Relaxed structures: Cmc21 Gd3GaO6(110) on P42/nmc HfO2(001)

2 cells of Gd3GaO6(110) on 6 of HfO2(001), with [1-10] along [100]; the film is strained by −0.2% and −1.9% in the plane and +1.1% along its normal. The learned potential PET-MAD placed the film on the substrate, for up to three pairs of terminations. DFT then relaxed up to 6 Å on each side of the interface, with the rest of the substrate held and the rest of the film rigid, and the same atoms of each slab alone.

The interface (12 Ga, 36 Gd, 42 Hf and 156 O atoms), relaxed in r2SCAN+rVV10:
246
Lattice="7.1284 0 0 0 10.6927 0 0 0 51.84" pbc="T T F"
O 1.755 0.008 6.502
O 5.319 0.008 6.502
O 1.755 3.572 6.502
O 5.319 3.572 6.502
O 1.755 7.136 6.502
O 5.319 7.136 6.502
Hf 1.76 1.789 7.446
Hf 5.324 1.789 7.446
Hf 1.76 5.354 7.446
Hf 5.324 5.354 7.446
Hf 1.76 8.918 7.446
Hf 5.324 8.918 7.446
O 3.543 1.791 8.38
O 7.107 1.791 8.38
O 3.543 5.355 8.38
O 7.107 5.355 8.38
O 3.543 8.92 8.38
O 7.107 8.92 8.38
O 1.761 0.007 9.111
O 5.325 0.007 9.111
O 1.761 3.571 9.111
O 5.325 3.571 9.111
O 1.761 7.135 9.111
O 5.325 7.135 9.111
Hf 3.541 0.001 10.085
Hf 7.105 0.001 10.085
Hf 3.541 3.565 10.085
Hf 7.105 3.565 10.085
Hf 3.541 7.129 10.085
Hf 7.105 7.129 10.085
O 3.56 1.783 11.083
O 7.124 1.783 11.083
O 3.56 5.347 11.083
O 7.124 5.347 11.083
O 3.56 8.911 11.083
O 7.124 8.911 11.083
O 1.784 0 11.681
O 5.348 0 11.681
O 1.784 3.564 11.681
O 5.348 3.564 11.681
O 1.784 7.129 11.681
O 5.348 7.129 11.681
Hf 1.782 1.782 12.694
Hf 5.346 1.782 12.694
Hf 1.782 5.346 12.694
Hf 5.346 5.346 12.694
Hf 1.782 8.911 12.694
Hf 5.346 8.911 12.694
O 0 1.782 13.733
O 3.564 1.782 13.733
O 0 5.346 13.733
O 3.564 5.346 13.733
O 0 8.911 13.733
O 3.564 8.911 13.733
O 1.782 0 14.232
O 5.346 0 14.232
O 1.782 3.564 14.232
O 5.346 3.564 14.232
O 1.782 7.128 14.232
O 5.346 7.128 14.232
Hf 0 0 15.271
Hf 3.564 0 15.271
Hf 0 3.564 15.271
Hf 3.564 3.564 15.271
Hf 0 7.128 15.271
Hf 3.564 7.128 15.271
O 0 1.782 16.309
O 3.564 1.782 16.309
O 0 5.346 16.309
O 3.564 5.346 16.309
O 0 8.911 16.309
O 3.564 8.911 16.309
O 1.782 0 16.808
O 5.346 0 16.808
O 1.782 3.564 16.808
O 5.346 3.564 16.808
O 1.782 7.128 16.808
O 5.346 7.128 16.808
Hf 1.782 1.782 17.847
Hf 5.346 1.782 17.847
Hf 1.782 5.346 17.847
Hf 5.346 5.346 17.847
Hf 1.782 8.911 17.847
Hf 5.346 8.911 17.847
O 7.122 8.912 18.819
O -0.001 1.775 18.866
O 3.568 1.794 18.882
O 3.57 5.34 18.892
O 0.004 5.372 18.856
O 3.56 8.935 18.889
O 1.79 0.045 19.43
O 1.79 3.566 19.42
O 5.365 3.567 19.416
O 1.814 7.116 19.418
O 5.347 7.138 19.439
O 5.347 0.012 19.47
Hf 3.54 0.036 20.439
Hf 3.569 3.559 20.428
Hf 7.124 3.563 20.441
Hf 0.007 7.115 20.422
Hf 7.126 0.048 20.459
Hf 3.569 7.113 20.465
O 0.357 8.919 21.255
O 0.027 1.812 21.445
O 0.009 5.343 21.407
O 3.738 1.793 21.464
O 3.744 5.323 21.476
O 3.648 8.944 21.467
O 1.969 3.565 22.048
O 1.918 0.086 22.133
O 5.498 3.573 22.095
O 1.953 7.014 22.062
O 5.5 7.206 22.131
O 5.597 10.637 22.208
Hf 1.797 8.877 22.826
Hf 5.646 5.353 23.03
Hf 5.592 1.836 23.109
Hf 2.222 5.272 23.144
Hf 2.145 1.833 23.168
Hf 5.211 8.95 23.184
O 0.059 8.549 23.769
O 3.862 1.398 24.037
O 3.389 8.58 24.022
O 0.271 1.724 24.089
O 0.298 5.424 24.062
O 3.958 5.685 24.094
O 2.329 3.627 24.608
O 5.361 3.45 24.804
O 5.28 9.758 25.234
Gd 0.292 3.57 25.582
O 2.056 10.257 25.647
Ga 3.771 3.554 25.786
Gd 0.23 9.155 25.861
Ga 3.565 9.21 25.956
O 3.393 7.513 26.647
Gd 5.339 0.937 27.035
O 3.445 2.196 26.967
Gd 5.314 6.378 27.067
O 0.18 2.154 27.204
O 0.139 7.54 27.24
O 3.746 4.767 27.273
O 7.065 4.878 27.346
Gd 1.882 0.704 27.742
Gd 1.864 6.175 27.721
O 3.87 10.066 27.744
O 6.979 10.267 27.686
O 5.251 1.938 29.025
O 5.133 7.279 29.031
Gd 0.085 3.349 29.151
Gd 0.047 8.715 29.273
Gd 3.618 3.5 29.355
O 1.948 2.131 29.498
O 1.8 4.83 29.547
O 1.95 7.481 29.48
O 1.748 10.14 29.678
Gd 3.601 8.94 29.751
O 5.539 4.579 30.311
O 5.587 9.937 30.463
Ga 5.399 1.056 30.645
Ga 5.381 6.366 30.64
O 6.882 1.995 31.219
O 6.882 7.342 31.219
Gd 1.729 0.883 31.354
Gd 1.729 6.23 31.354
O 4.069 1.814 31.662
O 4.069 7.16 31.662
O 3.367 4.492 32.253
O 3.367 9.839 32.253
Gd 5.724 3.525 32.565
Gd 5.724 8.872 32.565
O 0.549 4.659 32.702
O 0.549 10.005 32.702
Ga 2.035 3.717 33.324
Ga 2.035 9.063 33.324
O 1.881 1.892 33.479
O 1.881 7.238 33.479
Gd 3.884 0.847 34.056
Gd 3.884 6.194 34.056
O 5.75 2.09 34.234
O 5.75 7.437 34.234
O 5.47 4.756 34.474
O 5.47 10.102 34.474
Gd 0.26 0.631 34.761
Gd 0.26 5.977 34.761
O 2.274 4.66 34.92
O 2.274 10.007 34.92
O 3.563 1.973 36.033
O 3.563 7.319 36.033
Gd 5.6 3.288 36.197
Gd 5.6 8.635 36.197
O 0.398 2.082 36.488
O 0.398 7.429 36.488
O 0.104 4.766 36.728
O 0.104 10.112 36.728
Gd 1.982 3.561 36.902
Gd 1.982 8.908 36.902
O 4.029 4.581 37.473
O 4.029 9.927 37.473
Ga 3.815 1.043 37.628
Ga 3.815 6.389 37.628
O 5.299 1.995 38.255
O 5.299 7.342 38.255
Gd 0.146 0.883 38.389
Gd 0.146 6.23 38.389
O 2.486 1.814 38.698
O 2.486 7.16 38.698
O 1.784 4.492 39.289
O 1.784 9.839 39.289
Gd 4.141 3.525 39.601
Gd 4.141 8.872 39.601
O 6.095 4.659 39.738
O 6.095 10.005 39.738
Ga 0.453 3.717 40.36
Ga 0.453 9.063 40.36
O 0.275 1.903 40.49
O 0.275 7.249 40.49
Gd 2.308 0.87 41.101
Gd 2.308 6.217 41.101
O 4.166 2.079 41.207
O 4.166 7.426 41.207
O 3.902 4.751 41.514
O 3.902 10.097 41.514
Gd 5.792 0.622 41.723
Gd 5.792 5.969 41.723
O 0.676 4.696 41.905
O 0.676 10.042 41.905
O 2.054 2.033 43.013
O 2.054 7.379 43.013
O 5.922 2.127 43.336
Gd 3.975 3.331 43.254
O 5.922 7.473 43.336
Gd 3.975 8.678 43.254
Gd 0.544 3.505 43.791
Gd 0.544 8.851 43.791
O 5.726 4.736 43.904
O 5.726 10.082 43.904
O 2.351 4.661 44.382
O 2.351 10.007 44.382
Ga 2.221 1.1 44.706
Ga 2.221 6.446 44.706
Gd 5.743 1.058 45.163
O 3.797 1.913 45.191
Gd 5.743 6.404 45.163
O 3.797 7.259 45.191
O 0.652 1.777 45.433
O 0.652 7.124 45.433

The strained slab of Cmc21 Gd3GaO6(110) alone (12 Ga, 36 Gd and 72 O atoms), relaxed in r2SCAN+rVV10:
120
Lattice="7.1284 0 0 0 10.6927 0 0 0 33.6" pbc="T T F"
O 5.251 4.468 6.748
O 5.251 9.814 6.748
Gd 0.185 3.718 6.988
O 2.133 4.63 6.979
Gd 0.185 9.064 6.988
O 2.133 9.976 6.979
Ga 3.687 3.793 7.487
Ga 3.687 9.139 7.487
O 3.529 2.013 7.814
O 3.529 7.36 7.814
O 0.179 2.091 8.341
O 0.179 7.437 8.341
Gd 5.362 0.852 8.411
Gd 5.362 6.198 8.411
O 0 4.802 8.826
O 0 10.148 8.826
Gd 1.938 0.666 8.975
Gd 1.938 6.012 8.975
O 3.872 4.683 9.198
O 3.872 10.03 9.198
O 5.21 1.985 10.358
O 5.21 7.331 10.358
Gd 0.096 3.306 10.491
Gd 0.096 8.652 10.491
O 1.992 2.098 10.741
O 1.992 7.445 10.741
O 1.736 4.783 11.012
O 1.736 10.129 11.012
Gd 3.603 3.565 11.159
Gd 3.603 8.912 11.159
O 5.653 4.594 11.755
O 5.653 9.941 11.755
Ga 5.448 1.048 11.94
Ga 5.448 6.394 11.94
O 6.927 2.004 12.537
O 6.927 7.351 12.537
Gd 1.774 0.892 12.672
Gd 1.774 6.239 12.672
O 4.114 1.823 12.98
O 4.114 7.169 12.98
O 3.412 4.501 13.571
O 3.412 9.848 13.571
Gd 5.77 3.534 13.883
Gd 5.77 8.881 13.883
O 0.595 4.667 14.02
O 0.595 10.014 14.02
Ga 2.081 3.726 14.642
Ga 2.081 9.072 14.642
O 1.926 1.901 14.797
O 1.926 7.247 14.797
Gd 3.929 0.856 15.374
Gd 3.929 6.202 15.374
O 5.795 2.099 15.552
O 5.795 7.446 15.552
O 5.515 4.765 15.792
O 5.515 10.111 15.792
Gd 0.305 0.64 16.079
Gd 0.305 5.986 16.079
O 2.319 4.669 16.238
O 2.319 10.015 16.238
O 3.609 1.982 17.351
O 3.609 7.328 17.351
Gd 5.645 3.297 17.515
Gd 5.645 8.644 17.515
O 0.443 2.091 17.806
O 0.443 7.438 17.806
O 0.149 4.775 18.046
O 0.149 10.121 18.046
Gd 2.028 3.57 18.22
Gd 2.028 8.917 18.22
O 4.075 4.59 18.791
O 4.075 9.936 18.791
Ga 3.86 1.052 18.946
Ga 3.86 6.398 18.946
O 5.345 2.004 19.573
O 5.345 7.351 19.573
Gd 0.191 0.892 19.707
Gd 0.191 6.239 19.707
O 2.532 1.823 20.016
O 2.532 7.169 20.016
O 1.829 4.501 20.607
O 1.829 9.848 20.607
Gd 4.187 3.534 20.919
Gd 4.187 8.881 20.919
O 6.14 4.667 21.056
O 6.14 10.014 21.056
Ga 0.498 3.726 21.678
Ga 0.498 9.072 21.678
O 0.32 1.911 21.808
O 0.32 7.258 21.808
Gd 2.353 0.879 22.419
Gd 2.353 6.226 22.419
O 4.211 2.088 22.525
O 4.211 7.434 22.525
O 3.947 4.76 22.832
O 3.947 10.106 22.832
Gd 5.837 0.631 23.041
Gd 5.837 5.978 23.041
O 0.722 4.705 23.223
O 0.722 10.051 23.223
O 2.1 2.042 24.331
O 2.1 7.388 24.331
Gd 4.02 3.34 24.572
Gd 4.02 8.687 24.572
O 5.968 2.136 24.654
O 5.968 7.482 24.654
Gd 0.59 3.514 25.109
Gd 0.59 8.86 25.109
O 5.771 4.745 25.222
O 5.771 10.091 25.222
O 2.396 4.67 25.7
O 2.396 10.016 25.7
Ga 2.266 1.109 26.024
Ga 2.266 6.455 26.024
Gd 5.788 1.066 26.481
O 3.842 1.921 26.509
Gd 5.788 6.413 26.481
O 3.842 7.268 26.509
O 0.697 1.786 26.751
O 0.697 7.133 26.751
